Relaxed crystal structures

Ti2Nb7O9 (P4/mmm), relaxed in r2SCAN+U:
{"group": "P4/mmm", "cell": {"a": 4.195, "c": 12.511}, "sites": [["Ti", "2f", 0, 0.5, 0], ["O", "1a", 0, 0, 0], ["Nb", "2h", 0.5, 0.5, 0.1634], ["O", "4i", 0, 0.5, 0.1637], ["Nb", "4i", 0, 0.5, 0.33], ["O", "2g", 0, 0, 0.3322], ["Nb", "1d", 0.5, 0.5, 0.5], ["O", "2e", 0, 0.5, 0.5]]}

TiTa2O3 (P4/mmm), relaxed in r2SCAN+U:
{"group": "P4/mmm", "cell": {"a": 4.176, "c": 4.138}, "sites": [["Ti", "1c", 0.5, 0.5, 0], ["Ta", "2e", 0, 0.5, 0.5], ["O", "2f", 0, 0.5, 0], ["O", "1b", 0, 0, 0.5]]}

Hf7Ti2O9 (P-62m), relaxed in r2SCAN+U:
{"group": "P-62m", "cell": {"a": 5.167, "c": 9.396}, "sites": [["Hf", "1a", 0, 0, 0], ["Ti", "2e", 0, 0, 0.3339], ["Hf", "4h", "1/3", "2/3", 0.1696], ["Hf", "2d", "1/3", "2/3", 0.5], ["O", "3f", 0.4075, 0, 0], ["O", "6i", 0.3968, 0, 0.3356]]}

Zr2TiO3 (P-6), relaxed in r2SCAN:
{"group": "P-6", "cell": {"a": 5.178, "c": 3.091}, "sites": [["Zr", "1a", 0, 0, 0], ["Zr", "1d", "1/3", "2/3", 0.5], ["Ti", "1f", "2/3", "1/3", 0.5], ["O", "3j", 0.4138, 0.0083, 0]]}

ZrTi2O3 (P-62m), relaxed in r2SCAN+U:
{"group": "P-62m", "cell": {"a": 5.123, "c": 6.017}, "sites": [["Zr", "2c", "1/3", "2/3", 0], ["Ti", "2d", "1/3", "2/3", 0.5], ["Ti", "2e", 0, 0, 0.2456], ["O", "6i", 0.3879, 0, 0.261]]}

Zr2TiO3 (P-62m), relaxed in r2SCAN+U:
{"group": "P-62m", "cell": {"a": 5.217, "c": 6.164}, "sites": [["Zr", "2c", "1/3", "2/3", 0], ["Ti", "2d", "1/3", "2/3", 0.5], ["Zr", "2e", 0, 0, 0.2493], ["O", "6i", 0.407, 0, 0.2599]]}

Hf2Zr5Ti2O9 (P31m), relaxed in r2SCAN+U:
{"group": "P31m", "cell": {"a": 5.226, "c": 9.337}, "sites": [["Zr", "1a", 0, 0, 0], ["Zr", "1a", 0, 0, 0.3287], ["Zr", "1a", 0, 0, 0.6618], ["Hf", "2b", "1/3", "2/3", 0.1686], ["Ti", "2b", "1/3", "2/3", 0.4963], ["Zr", "2b", "1/3", "2/3", 0.8256], ["O", "3c", 0.411, 0, 0.0002], ["O", "3c", 0.4089, 0, 0.3354], ["O", "3c", 0.4061, 0, 0.6546]]}

Ti2TaO3 (P-6), relaxed in r2SCAN:
{"group": "P-6", "cell": {"a": 4.952, "c": 3.065}, "sites": [["Ti", "1a", 0, 0, 0], ["Ta", "1d", "1/3", "2/3", 0.5], ["Ti", "1f", "2/3", "1/3", 0.5], ["O", "3j", 0.3949, -0.0024, 0]]}

HfTi5O6 (P-6), relaxed in r2SCAN+U:
{"group": "P-6", "cell": {"a": 5.06, "c": 5.899}, "sites": [["Hf", "1c", "1/3", "2/3", 0], ["Ti", "1e", "2/3", "1/3", 0], ["Ti", "1d", "1/3", "2/3", 0.5], ["Ti", "1f", "2/3", "1/3", 0.5], ["Ti", "2g", 0, 0, 0.2446], ["O", "6l", 0.3921, 0.0013, 0.2529]]}
